Relaxed point defects in Mg2Si5N8 (Cc)

Each is one defect in a periodic cell, named by the atoms that it adds and removes. Nearby atoms may have rearranged, and its site needn't be the most stable one. Unless it was free, the lattice is the bulk crystal's, which may come from another functional.

Mg in place of one N atom (Mg13N47Si30, charge +2, atomic moments summing to 0.5 μB), loosely relaxed in r2SCAN:
90
Lattice="-3.4225 0 8.9078 -7.0522 -8.0329 -0.0057 7.0522 -8.0329 0.0057" pbc="T T T"
Si -4.046 -7.955 0.073
Si 3.018 -5.321 0.124
Si 3.028 -10.676 0.176
Mg 0.029 -9.345 0.152
Si -2.627 -10.651 0.673
Si 4.447 -8.007 0.758
Si -2.607 -5.323 0.777
N -3.848 -6.495 0.94
N -3.828 -11.882 0.965
N 3.224 -9.203 1.02
Mg 0.213 -12.065 1.126
N -3.446 -9.213 1.077
N 3.621 -6.555 1.156
N -3.35 -3.844 1.177
Mg 0.342 -1.34 1.161
N -1.172 -10.574 1.573
N 5.91 -7.96 1.644
Mg 0.583 -6.53 1.596
N -1.186 -5.378 1.738
N 0.559 -13.894 2.037
N 0.565 -3.244 2.026
N 0.576 -8.559 2.148
Si -4.867 -6.336 2.322
Si 2.222 -9.051 2.426
Si 2.2 -3.696 2.355
Si -3.548 -9.039 2.77
Si -0.711 -14.802 2.856
Si -0.756 -9.486 2.9
Si 3.543 -6.354 2.864
Si -0.707 -4.1 2.877
Si -3.482 -3.678 2.888
N -4.902 -7.987 2.98
N 2.243 -10.653 3.149
N 2.143 -5.323 3.078
N -3.972 -10.652 3.414
N -3.931 -5.326 3.43
N -2.04 -13.836 3.541
N 3.078 -7.949 3.467
N -2.113 -8.496 3.555
N -2.005 -3.139 3.573
Mg -1.908 -6.407 3.854
N -0.306 -10.496 4.24
N -7.316 -7.63 4.315
N -0.326 -5.077 4.261
Mg -1.746 -11.935 4.403
Mg -1.655 -1.228 4.448
Si -5.664 -7.868 4.526
Si 1.327 -10.832 4.577
Si 1.287 -5.375 4.608
Si -4.306 -10.737 5.108
Si -4.452 -5.662 5.143
Si 2.692 -8.087 5.153
N -5.542 -4.299 5.446
N -5.287 -9.305 5.486
N 1.544 -6.832 5.484
Mg -1.523 -14.625 5.632
N -5.132 -12.13 5.577
N 1.815 -9.517 5.629
Mg -1.512 -3.999 5.604
Mg -3.056 -8.538 5.843
N 4.192 -8.177 5.947
N -2.86 -5.732 5.871
N -2.808 -10.69 5.993
Mg -0.66 -9.632 6.094
N -1.014 -2.076 6.461
N -1.106 -12.784 6.57
N -1.051 -7.654 6.733
Si -6.45 -9.609 6.824
Si 0.543 -12.391 6.895
Si 0.561 -7.035 6.899
Si -2.364 -1.209 7.232
Si -5.217 -12.352 7.294
Si -2.422 -11.869 7.303
Si 1.926 -9.71 7.346
Si -5.156 -6.932 7.334
Si -2.347 -6.604 7.311
N 0.521 -10.744 7.586
N -6.496 -8.01 7.55
N 0.513 -5.416 7.577
N -3.658 -7.702 7.72
N -3.719 -12.874 7.944
N -5.636 -10.744 7.891
N -3.631 -2.254 7.912
N 1.502 -8.095 7.975
N -5.544 -5.336 8.016
N -9.093 -8.238 8.607
N -2.027 -10.913 8.693
N -2.066 -5.614 8.695
Mg -3.482 -14.784 8.871
Mg -3.501 -4.108 8.887

Mg in place of one N atom (Mg13N47Si30, charge +4, atomic moments summing to 0.4 μB), loosely relaxed in r2SCAN:
90
Lattice="-3.4225 0 8.9078 -7.0522 -8.0329 -0.0057 7.0522 -8.0329 0.0057" pbc="T T T"
Mg -0.048 -4.168 0
Si 2.997 -10.649 0.139
Si -4.06 -7.992 0.145
Si 3.002 -5.309 0.128
Si -2.646 -10.66 0.707
Si 4.44 -7.97 0.721
Si -2.603 -5.279 0.748
Mg 0.144 -12.136 0.858
N -3.877 -11.838 0.952
N 3.221 -9.159 0.971
N -3.869 -6.478 0.962
Mg 0.214 -6.816 1.123
Mg 0.222 -1.452 1.097
N -3.328 -9.153 1.154
N 3.706 -6.496 1.154
N -3.384 -3.818 1.163
N -1.165 -5.347 1.614
N -1.233 -10.796 1.673
N 5.891 -8.072 1.659
N 0.556 -3.275 2.04
N 0.615 -8.653 2.054
Si 2.274 -8.987 2.406
Si 2.177 -3.645 2.362
Si -4.639 -6.362 2.462
Si -0.632 -9.586 2.815
Si 3.607 -6.275 2.842
Si -0.895 -15.094 2.941
Si -3.427 -8.995 2.864
Si -0.69 -4.219 2.853
Si -3.427 -3.588 2.867
N 2.36 -10.528 3.207
N -4.753 -7.909 3.186
N 2.366 -5.174 3.204
N -1.841 -13.726 3.373
N -3.995 -10.574 3.421
N 3.172 -7.872 3.48
N -3.993 -5.173 3.483
Mg -2.178 -11.612 3.644
N -1.912 -8.623 3.57
N -1.932 -3.198 3.57
N -0.252 -10.7 4.156
N -0.25 -5.199 4.205
N -7.353 -7.733 4.363
Mg -1.538 -6.762 4.516
Mg -1.669 -1.372 4.512
Mg -0.168 -12.959 4.575
Si 1.397 -10.676 4.607
Si -5.673 -8.008 4.637
Si 1.372 -5.338 4.608
Si -4.319 -10.709 5.152
Si 2.766 -8.011 5.171
Si -4.238 -5.348 5.206
N -5.422 -9.432 5.512
N 1.657 -6.753 5.534
N -5.452 -4.117 5.5
N -5.25 -12.056 5.608
N 1.862 -9.403 5.623
N -5.216 -6.695 5.627
Mg -1.292 -9.474 5.665
Mg -1.278 -4.064 5.653
N -2.773 -10.922 5.838
N -2.751 -5.527 5.963
N 4.196 -8.112 6.129
Mg -8.144 -6.991 6.254
N -1.029 -7.546 6.545
N -1.043 -2.134 6.517
N -0.943 -12.942 6.578
Si -6.473 -9.674 6.863
Si 0.565 -6.99 6.863
Si -6.42 -4.292 6.967
Si -2.338 -11.981 7.144
Si -5.213 -12.349 7.284
Si 1.868 -9.681 7.325
Si -5.175 -6.992 7.334
Si -2.361 -6.628 7.279
Si -2.384 -1.329 7.306
N 0.515 -10.715 7.594
N -6.587 -8.018 7.55
N 0.503 -5.378 7.578
N -3.681 -12.961 7.836
N -3.698 -7.602 7.919
N -3.708 -2.267 7.949
Mg -3.597 -15.029 7.991
N -5.561 -10.717 7.956
N 1.517 -8.038 7.958
N -5.534 -5.376 7.988
N -2.032 -10.993 8.581
N -9.095 -8.313 8.663
N -2.036 -5.669 8.691
Mg -3.431 -9.469 8.766

Mg in place of one N atom (Mg13N47Si30, charge -2, atomic moments summing to 0.4 μB), relaxed in r2SCAN:
90
Lattice="-3.4225 0 8.9078 -7.0522 -8.0329 -0.0057 7.0522 -8.0329 0.0057" pbc="T T T"
Mg 0.071 -9.393 0.05
Si -4.012 -8.043 0.141
Si 3.014 -10.704 0.182
Si 3.116 -5.403 0.249
Si -2.602 -10.697 0.691
Si -2.695 -5.362 0.742
Mg 0.123 -12.165 0.843
Si 4.524 -8.087 0.873
N -3.889 -6.559 0.943
N -3.716 -11.962 1.063
N -3.402 -9.287 1.147
N 3.227 -9.238 1.06
N -3.396 -3.873 1.216
Mg 0.315 -6.717 1.273
N 3.771 -6.61 1.27
N -1.095 -10.586 1.491
Si -5.697 -6.169 1.497
Mg -6.419 -9.197 1.59
N -1.251 -5.417 1.703
N 5.808 -8.258 1.97
N 0.642 -8.594 2.141
N 0.679 -3.257 2.12
Si 2.271 -3.779 2.421
Si 2.258 -9.075 2.474
Si -0.687 -9.525 2.811
Si -3.541 -9.109 2.847
Si -0.643 -4.129 2.795
Si -0.613 -14.822 2.866
Si -3.375 -3.652 2.938
Si 3.586 -6.394 2.963
N -4.951 -8.275 3.095
N 2.188 -5.387 3.15
N 2.295 -10.648 3.273
N -1.864 -3.059 3.45
Mg 1.213 -12.868 3.452
N -3.832 -10.784 3.475
N -2.01 -8.536 3.456
Mg -1.998 -6.444 3.46
N 3.155 -8.022 3.577
N -2.054 -13.882 3.693
N -3.657 -5.132 3.758
Mg -1.665 -1.086 3.846
N -0.301 -10.467 4.229
N -0.396 -5.174 4.194
Mg -1.872 -11.903 4.333
N -7.318 -7.684 4.383
Si -5.669 -8.041 4.584
Si 1.223 -5.416 4.595
Si 1.321 -10.634 4.709
Si -4.361 -10.745 5.141
Si 2.733 -8.013 5.273
Si -4.127 -5.337 5.36
N -5.481 -9.504 5.491
Mg -1.527 -9.172 5.518
N 1.502 -6.834 5.528
N -5.521 -4.17 5.46
Mg -1.469 -3.922 5.507
Mg -1.464 -14.636 5.62
N -5.258 -12.149 5.552
N -4.93 -6.832 5.636
N 1.88 -9.424 5.709
N -2.847 -10.763 5.934
N 4.109 -7.94 6.272
N -2.862 -5.213 6.474
N -1.091 -2.137 6.503
N -1.077 -12.803 6.556
Si -6.537 -9.691 6.828
N -1.078 -7.562 6.753
Si 0.531 -12.369 6.903
Si 0.535 -7.056 6.96
Si -2.393 -11.85 7.2
Si -5.254 -12.371 7.251
Si -5.153 -7.051 7.345
Si -2.371 -1.28 7.285
Si 1.897 -9.723 7.405
Si -2.331 -6.589 7.444
N -6.491 -8.11 7.594
N -3.712 -12.857 7.744
N 0.573 -10.791 7.667
N 0.566 -5.468 7.677
N -3.659 -2.309 7.815
N -5.691 -10.804 7.906
N -5.605 -5.41 7.951
N 1.528 -8.098 8.065
N -3.681 -7.55 8.072
Mg -3.382 -14.905 8.204
Mg -3.358 -4.215 8.38
N -2.018 -10.908 8.608
N -9.038 -8.443 8.702
N -1.94 -5.698 8.885

Mg in place of one Si atom (Mg13N48Si29, charge -2), loosely relaxed in r2SCAN:
90
Lattice="-3.4225 0 8.9078 -7.0522 -8.0329 -0.0057 7.0522 -8.0329 0.0057" pbc="T T T"
Mg 0.077 -9.497 0.062
Si -4.084 -8.013 0.112
Si 2.985 -5.262 0.11
Si 3.025 -10.667 0.156
Si -2.602 -10.64 0.71
Si 4.377 -7.955 0.7
Si -2.6 -5.288 0.72
N -3.853 -6.492 0.928
N -3.823 -11.84 0.995
N 3.191 -9.175 0.989
Mg 0.3 -6.791 1.047
Mg 0.208 -12.182 1.123
N 3.546 -6.526 1.141
Mg 0.141 -1.472 1.14
N -3.342 -9.169 1.151
N -3.34 -3.806 1.184
N 5.852 -7.948 1.52
N -1.111 -10.631 1.551
N -1.14 -5.35 1.622
N 0.588 -14.005 2.041
N 0.62 -8.59 2.149
N 0.587 -3.237 2.126
Si 2.258 -8.995 2.441
Si -4.821 -6.349 2.367
Si 2.229 -3.644 2.412
Si -0.723 -14.911 2.811
Si -0.674 -9.539 2.859
Si -3.451 -9.004 2.861
Si 3.595 -6.296 2.854
Si -0.678 -4.206 2.853
Si -3.469 -3.653 2.88
N -4.748 -7.924 3.134
N 2.318 -10.564 3.195
N 2.287 -5.221 3.171
N -1.939 -13.82 3.411
N -3.999 -5.227 3.421
N -3.948 -10.585 3.462
N 3.158 -7.902 3.483
N -1.954 -8.548 3.553
N -1.969 -3.211 3.567
N -7.4 -7.95 4.112
N -0.269 -10.515 4.236
N -0.277 -5.148 4.263
Mg -1.591 -12.112 4.546
Si -5.755 -8.04 4.534
Mg -1.653 -6.692 4.456
Mg -1.725 -1.343 4.489
Si 1.372 -10.675 4.622
Si 1.363 -5.333 4.613
Si -4.415 -5.414 5.114
Si -4.288 -10.699 5.169
Si 2.823 -7.995 5.194
N -5.503 -6.642 5.42
N -5.459 -9.455 5.494
N 1.672 -6.752 5.512
N -5.388 -4.037 5.534
N -5.142 -12.104 5.619
N 1.906 -9.383 5.613
Mg -1.492 -4.072 5.608
Mg -1.345 -9.376 5.67
Mg -7.931 -6.884 5.95
N -2.903 -5.641 5.909
N -2.784 -10.862 5.986
N 4.301 -8.14 6.037
N -0.99 -7.459 6.463
N -1.133 -2.239 6.522
N -1.011 -12.861 6.569
Si -6.565 -9.695 6.843
Si 0.597 -6.967 6.845
Si 0.617 -12.317 6.904
Si -5.183 -12.35 7.314
Si -2.362 -11.968 7.29
Si 1.829 -9.652 7.306
Mg -5.114 -7.09 7.323
Si -2.36 -6.658 7.264
Si -2.403 -1.263 7.308
N -6.799 -8.126 7.489
N 0.451 -10.663 7.557
N 0.554 -5.389 7.608
N -5.637 -10.752 7.928
N 1.435 -8.045 7.938
N -3.756 -2.225 7.944
N -3.695 -12.937 7.956
N -5.506 -5.176 8.016
N -3.4 -7.738 8.061
N -2.041 -5.503 8.564
N -2.009 -11.052 8.724
Mg -3.649 -4.206 8.673
N -9.152 -8.375 8.761
Mg -3.492 -14.871 8.878

Mg in place of one Si atom (Mg13N48Si29, charge -1, atomic moments summing to 0.7 μB), loosely relaxed in r2SCAN:
90
Lattice="-3.4225 0 8.9078 -7.0522 -8.0329 -0.0057 7.0522 -8.0329 0.0057" pbc="T T T"
Mg 0.084 -9.496 0.073
Si -4.091 -8.007 0.1
Si 2.995 -5.261 0.112
Si 3.023 -10.665 0.154
Si -2.602 -10.637 0.703
Si 4.383 -7.96 0.714
Si -2.598 -5.285 0.715
N -3.855 -6.486 0.913
N -3.818 -11.839 0.994
N 3.195 -9.176 0.992
Mg 0.205 -12.169 1.12
N -3.345 -9.163 1.135
Mg 0.306 -6.794 1.061
N 3.561 -6.524 1.142
Mg 0.145 -1.475 1.125
N -3.331 -3.801 1.176
N -1.115 -10.624 1.547
N 5.858 -7.957 1.559
N -1.14 -5.348 1.619
N 0.591 -13.984 2.049
N 0.585 -3.239 2.112
N 0.619 -8.589 2.157
Si -4.817 -6.337 2.348
Si 2.255 -9 2.439
Si 2.227 -3.648 2.404
Si -0.725 -14.868 2.808
Si -3.448 -9.006 2.845
Si -0.679 -9.538 2.857
Si 3.587 -6.297 2.855
Si -0.677 -4.204 2.851
Si -3.457 -3.64 2.869
N -4.755 -7.923 3.111
N 2.315 -10.573 3.191
N 2.281 -5.223 3.17
N -1.951 -13.81 3.419
N -3.98 -5.224 3.409
N -3.962 -10.578 3.455
N 3.161 -7.909 3.482
N -1.96 -8.548 3.551
N -1.96 -3.197 3.567
N -0.282 -10.521 4.234
N -7.383 -7.857 4.166
N -0.278 -5.145 4.261
Mg -1.605 -12.107 4.543
Si -5.741 -8.067 4.507
Mg -1.616 -6.707 4.454
Mg -1.737 -1.315 4.472
Si 1.354 -10.687 4.606
Si 1.36 -5.339 4.612
Si -4.356 -5.375 5.098
Si -4.281 -10.709 5.161
Si 2.802 -8.011 5.186
N -5.346 -6.7 5.418
N -5.462 -9.453 5.485
N 1.662 -6.762 5.51
N -5.439 -4.089 5.503
N -5.152 -12.1 5.615
N 1.905 -9.415 5.615
Mg -1.465 -4.066 5.611
Mg -1.342 -9.385 5.685
N -2.889 -5.647 5.92
N -2.785 -10.87 5.982
N 4.275 -8.158 6.035
Mg -8.085 -6.9 6.021
N -0.985 -7.469 6.47
N -1.135 -2.23 6.51
N -1.018 -12.873 6.569
Si -6.575 -9.69 6.845
Si 0.598 -12.317 6.92
Si 0.6 -6.969 6.855
Si -5.187 -12.345 7.314
Si -2.368 -11.969 7.293
Si 1.829 -9.656 7.314
Si -2.343 -6.669 7.287
Si -2.414 -1.278 7.307
Mg -5.111 -7.093 7.377
N 0.445 -10.662 7.548
N -6.813 -8.106 7.465
N 0.556 -5.387 7.606
N -5.64 -10.742 7.919
N 1.452 -8.045 7.95
N -3.759 -2.238 7.947
N -3.699 -12.938 7.95
N -5.504 -5.176 8.007
N -3.395 -7.742 8.07
N -2.032 -5.502 8.567
N -2.009 -11.052 8.721
N -9.159 -8.367 8.746
Mg -3.634 -4.201 8.724
Mg -3.505 -14.868 8.872

Si in place of one N atom (Mg12N47Si31, charge +1), loosely relaxed in r2SCAN:
90
Lattice="-3.4225 0 8.9078 -7.0522 -8.0329 -0.0057 7.0522 -8.0329 0.0057" pbc="T T T"
Mg 0.155 -9.231 0.048
Si 3.058 -10.724 0.142
Si -3.983 -8.021 0.133
Mg 0.128 -3.996 0.06
Si 3.098 -5.383 0.183
Mg 0.037 -11.829 0.713
Si -2.664 -10.664 0.656
Si -2.522 -5.322 0.68
Si 4.501 -8.035 0.771
N -3.693 -11.986 1.066
N 3.336 -9.286 1.052
N -3.508 -6.684 1.089
N -3.636 -9.359 1.153
N 3.638 -6.637 1.222
N -3.467 -3.972 1.154
Mg 0.421 -6.614 1.303
Mg 0.516 -1.218 1.325
N -1.156 -10.377 1.392
N -1.044 -5.15 1.492
N 5.97 -7.932 1.679
N 0.69 -8.557 2.096
N 0.68 -3.173 2.109
Si 0.591 -13.541 2.212
Si 2.293 -9.103 2.428
Si 2.275 -3.736 2.403
Si -4.478 -6.483 2.472
Si -0.675 -9.45 2.784
Si -0.66 -4.084 2.817
Si -3.484 -9.127 2.856
Si 3.484 -6.42 2.919
Si -3.441 -3.698 2.852
Si -0.888 -14.946 3.079
N 2.125 -5.37 3.082
N 2.273 -10.69 3.165
N -4.814 -8.053 3.159
N -3.865 -10.734 3.475
N -2.001 -8.494 3.475
N 3.152 -8.049 3.536
N -1.963 -3.105 3.482
N -3.73 -5.336 3.555
N -2.171 -13.939 3.731
N -0.318 -10.458 4.164
N -0.367 -5.096 4.212
Mg -1.785 -11.958 4.398
N -7.434 -7.846 4.409
Mg -1.785 -6.581 4.438
Mg -1.792 -1.296 4.478
Si 1.303 -10.762 4.581
Si -5.755 -8.082 4.621
Si 1.247 -5.416 4.573
Si -4.342 -10.775 5.142
Si 2.676 -8.09 5.202
Si -4.289 -5.404 5.22
N -5.538 -9.573 5.426
N 1.466 -6.89 5.441
N -5.548 -4.227 5.395
Mg -1.474 -9.29 5.541
N -5.155 -12.219 5.557
N 1.95 -9.567 5.643
N -5.065 -6.875 5.613
Mg -1.468 -3.939 5.585
Mg -1.51 -14.641 5.707
N -2.848 -10.777 5.936
N -2.832 -5.396 6.084
N 4.07 -7.989 6.196
N -1.088 -12.794 6.51
N -1.148 -2.073 6.494
N -1.119 -7.487 6.555
Si 0.543 -12.401 6.848
Si -6.544 -9.72 6.818
Si 0.508 -7.07 6.875
Si -2.368 -11.841 7.194
Si -5.233 -12.403 7.251
Si -5.164 -7.065 7.328
Si -2.388 -6.522 7.335
Si -2.396 -1.183 7.331
Si 1.912 -9.762 7.358
N 0.61 -10.837 7.633
N -6.462 -8.167 7.614
N 0.6 -5.51 7.644
N -3.68 -12.863 7.828
N -5.753 -10.856 7.873
N -5.668 -5.472 7.888
N 1.478 -8.113 7.962
N -3.667 -7.499 8.006
N -3.638 -2.186 8.018
Mg -3.59 -14.939 8.089
N -1.987 -10.831 8.562
N -9.05 -8.149 8.657
N -1.954 -5.575 8.718

Si in place of one N atom (Mg12N47Si31, charge +3), loosely relaxed in r2SCAN:
90
Lattice="-3.4225 0 8.9078 -7.0522 -8.0329 -0.0057 7.0522 -8.0329 0.0057" pbc="T T T"
Si -4.056 -7.99 0.119
Si 3.017 -5.373 0.146
Si 3.046 -10.688 0.175
Mg 0.032 -9.382 0.151
Si -2.655 -10.688 0.705
Si 4.488 -8.024 0.749
Si -2.592 -5.342 0.727
N -3.821 -11.935 1.003
N 3.317 -9.249 1.036
N -3.791 -6.549 0.995
Mg 0.308 -12.091 1.13
N -3.503 -9.271 1.122
Mg 0.302 -1.394 1.11
N 3.637 -6.597 1.156
N -3.42 -3.913 1.16
N -1.097 -5.225 1.528
N -1.196 -10.702 1.645
N 5.949 -7.972 1.632
Mg 0.537 -6.524 1.656
N 0.618 -13.915 2.044
N 0.658 -8.584 2.035
N 0.612 -3.201 2.123
Si 2.282 -9.067 2.398
Si -4.807 -6.337 2.373
Si 2.221 -3.693 2.39
Si -0.663 -14.822 2.828
Si -0.671 -9.429 2.818
Si -3.433 -8.971 2.818
Si 3.556 -6.38 2.85
Si -0.712 -4.126 2.842
Si -3.481 -3.679 2.871
N 2.236 -10.656 3.137
N -4.798 -7.93 3.142
N 2.176 -5.327 3.1
N -1.92 -8.375 3.254
N -2.005 -13.841 3.463
Mg -1.759 -11.798 3.524
N -3.838 -10.676 3.464
N 3.107 -7.967 3.472
N -3.944 -5.296 3.49
N -1.996 -3.139 3.538
N -0.332 -10.441 4.205
N -0.343 -5.145 4.223
N -7.302 -7.616 4.323
Mg -1.701 -1.194 4.412
Mg -1.741 -6.757 4.504
Si 1.296 -10.779 4.562
Si -5.69 -7.96 4.587
Si 1.285 -5.395 4.601
Si -4.298 -10.787 5.117
Si 2.707 -8.087 5.159
Si -4.339 -5.404 5.18
N -5.591 -4.244 5.436
Mg -1.597 -14.489 5.54
N 1.548 -6.84 5.477
Mg -1.5 -3.942 5.543
N -5.108 -12.166 5.598
N 1.857 -9.52 5.617
N -5.345 -9.382 5.562
Mg -0.879 -9.591 6.006
N 4.204 -8.13 5.957
N -2.874 -5.494 6.035
Si -3.477 -8.679 6.063
N -2.968 -10.461 6.221
N -1.069 -2.1 6.466
N -1.176 -12.742 6.612
N -1.038 -7.537 6.624
Si 0.462 -12.357 6.861
Si -6.535 -9.682 6.884
Si 0.595 -7.018 6.904
Si -5.275 -6.97 7.245
Si -2.389 -1.187 7.237
Si -5.214 -12.365 7.333
Si 1.902 -9.717 7.331
Si -2.34 -6.57 7.292
Si -2.434 -11.842 7.366
N 0.493 -10.735 7.568
N -6.519 -8.079 7.578
N -3.716 -7.749 7.608
N 0.522 -5.416 7.6
N -5.662 -10.764 7.931
N -5.638 -5.411 7.899
N -3.655 -2.238 7.935
N -3.719 -12.854 7.992
N 1.494 -8.1 7.961
N -9.094 -8.251 8.628
N -2.023 -10.879 8.734
N -2.064 -5.705 8.74
Mg -3.436 -14.78 8.878
Mg -3.441 -4.122 8.873

Si in place of one N atom (Mg12N47Si31, charge +5), loosely relaxed in r2SCAN:
90
Lattice="-3.4225 0 8.9078 -7.0522 -8.0329 -0.0057 7.0522 -8.0329 0.0057" pbc="T T T"
Si 3.029 -10.656 0.148
Si -4.088 -7.967 0.111
Si 3.038 -5.336 0.096
Mg 0.369 -9.286 0.484
Si -2.549 -10.588 0.715
Si -2.608 -5.32 0.697
Si 4.455 -8.005 0.751
N -3.771 -11.841 0.88
N 3.178 -9.166 0.983
N -3.835 -6.505 0.956
Mg 0.238 -12.118 1.122
N -3.396 -9.17 1.122
N 3.728 -6.512 1.136
N -3.41 -3.864 1.124
Mg 0.223 -1.446 1.083
N -1.11 -5.227 1.483
N -1.07 -10.545 1.575
Mg 0.569 -6.44 1.715
N 5.846 -8.106 1.76
N 0.585 -13.975 1.995
N 0.631 -3.234 2.048
N 0.663 -8.469 2.282
Si 2.257 -3.67 2.295
Si -4.823 -6.318 2.355
Si 2.294 -9.012 2.474
Si -0.659 -14.865 2.831
Si -3.422 -8.945 2.832
Si 3.617 -6.336 2.837
Si -0.708 -4.118 2.782
Si -3.482 -3.657 2.834
Si -0.684 -9.441 2.927
N 2.223 -5.301 3.042
N 2.267 -10.61 3.151
N -4.725 -7.866 3.228
N -3.87 -10.63 3.381
N -3.982 -5.245 3.445
N -1.957 -13.878 3.515
N -1.963 -8.465 3.506
N 3.21 -7.945 3.483
N -1.986 -3.141 3.495
Mg -1.841 -1.088 4.005
Mg -1.519 -12.046 4.17
N -0.314 -5.149 4.15
N -0.302 -10.466 4.266
N -7.281 -7.668 4.319
Mg -1.622 -6.731 4.491
Si 1.311 -5.391 4.535
Si 1.342 -10.734 4.586
Si -5.674 -7.9 4.625
Si -4.32 -10.79 4.978
Si -4.334 -5.385 5.126
Si 2.759 -8.06 5.175
N -5.549 -4.216 5.432
N -5.122 -12.142 5.525
N 1.603 -6.803 5.461
Mg -1.506 -3.955 5.482
Mg -1.523 -14.634 5.604
N 1.884 -9.476 5.617
N -5.326 -9.373 5.589
Mg -1.038 -9.487 5.929
N 4.245 -8.167 5.974
N -2.897 -5.631 5.969
N -3.06 -10.508 6.221
N -1.177 -12.689 6.443
N -1.003 -7.528 6.559
N -1.13 -2.242 6.581
Si 0.477 -12.315 6.827
Si -6.69 -9.642 6.816
Si 0.614 -6.994 6.868
Si -4.175 -9.441 6.989
Si -5.178 -12.392 7.238
Si -5.326 -6.95 7.151
Si -2.329 -6.667 7.249
Si -2.423 -11.886 7.332
Si 1.879 -9.691 7.323
Si -2.428 -1.242 7.253
N 0.459 -10.699 7.537
N -6.614 -8.041 7.495
N 0.527 -5.364 7.542
N -3.782 -7.865 7.595
N -5.468 -10.573 7.83
N -3.711 -12.877 7.935
N -5.677 -5.415 7.857
N -3.708 -2.257 7.943
N 1.517 -8.054 7.972
N -2.041 -10.903 8.688
N -9.12 -8.299 8.653
N -2.046 -5.769 8.696
Mg -3.469 -14.823 8.812
Mg -3.43 -4.15 8.833

Si in place of one N atom (Mg12N47Si31, charge -1), loosely relaxed in r2SCAN:
90
Lattice="-3.4225 0 8.9078 -7.0522 -8.0329 -0.0057 7.0522 -8.0329 0.0057" pbc="T T T"
Mg 0.112 -9.291 0.023
Mg -0.026 -14.699 0.102
Si 3.026 -10.722 0.138
Si -4.021 -7.997 0.135
Si 3.089 -5.374 0.169
Mg 0.057 -11.879 0.73
Si -2.66 -10.655 0.656
Si -2.562 -5.327 0.706
Si 4.447 -8.062 0.752
N -3.733 -11.954 1.026
N 3.229 -9.26 1.007
N -3.599 -9.317 1.134
N -3.621 -6.625 1.072
Mg 0.366 -6.672 1.24
N 3.666 -6.609 1.203
N -3.436 -3.926 1.172
Mg 0.345 -1.358 1.164
N -1.162 -10.41 1.407
N -1.073 -5.206 1.513
N 5.891 -8.074 1.647
N 0.648 -3.217 2.05
N 0.646 -8.577 2.06
Si 2.249 -9.096 2.416
Si 2.255 -3.715 2.38
Si 0.512 -13.371 2.497
Si -4.622 -6.372 2.475
Si -0.69 -9.466 2.787
Si -3.51 -9.071 2.837
Si -0.659 -4.115 2.812
Si 3.481 -6.415 2.905
Si -3.42 -3.688 2.881
Si -0.853 -14.99 2.983
N 2.15 -5.331 3.083
N 2.326 -10.647 3.204
N -4.788 -7.978 3.175
N -3.944 -10.667 3.434
N -2.006 -8.495 3.458
N 3.056 -8.01 3.486
N -1.928 -3.111 3.494
N -3.641 -5.339 3.562
N -2.178 -14.013 3.727
N -0.286 -10.407 4.186
N -0.346 -5.121 4.204
Mg -1.503 -12.1 4.353
N -7.409 -7.897 4.35
Mg -1.827 -6.558 4.36
Mg -1.763 -1.308 4.498
Si 1.328 -10.745 4.592
Si -5.744 -8.057 4.608
Si 1.275 -5.406 4.571
Si -4.316 -10.765 5.115
Si 2.695 -8.091 5.178
Si -4.267 -5.379 5.208
N -5.181 -12.177 5.549
N -5.477 -9.528 5.464
Mg -1.461 -9.298 5.513
N 1.521 -6.855 5.46
N -5.441 -4.148 5.483
N -5.091 -6.825 5.619
Mg -1.409 -3.966 5.609
Mg -1.51 -14.7 5.664
N 1.882 -9.51 5.652
N -2.803 -10.832 5.872
N 4.174 -8.17 6.003
N -2.818 -5.4 6.1
N -1.037 -12.828 6.486
N -1.1 -7.496 6.535
N -1.104 -2.119 6.554
Si -6.512 -9.708 6.835
Si 0.583 -12.391 6.861
Si 0.533 -7.063 6.867
Si -5.208 -12.408 7.243
Si -2.362 -11.89 7.154
Si -5.169 -7.049 7.324
Si -2.368 -6.551 7.315
Si -2.405 -1.179 7.297
Si 1.879 -9.732 7.351
N 0.596 -10.833 7.647
N -6.477 -8.138 7.62
N 0.572 -5.477 7.615
N -3.668 -12.895 7.803
N -5.693 -10.838 7.882
N -5.633 -5.454 7.922
N 1.415 -8.13 7.96
N -3.667 -7.526 7.983
N -3.661 -2.192 8
N -2.003 -10.873 8.529
N -9.085 -8.166 8.641
N -1.964 -5.616 8.72
Mg -3.365 -4.074 8.892
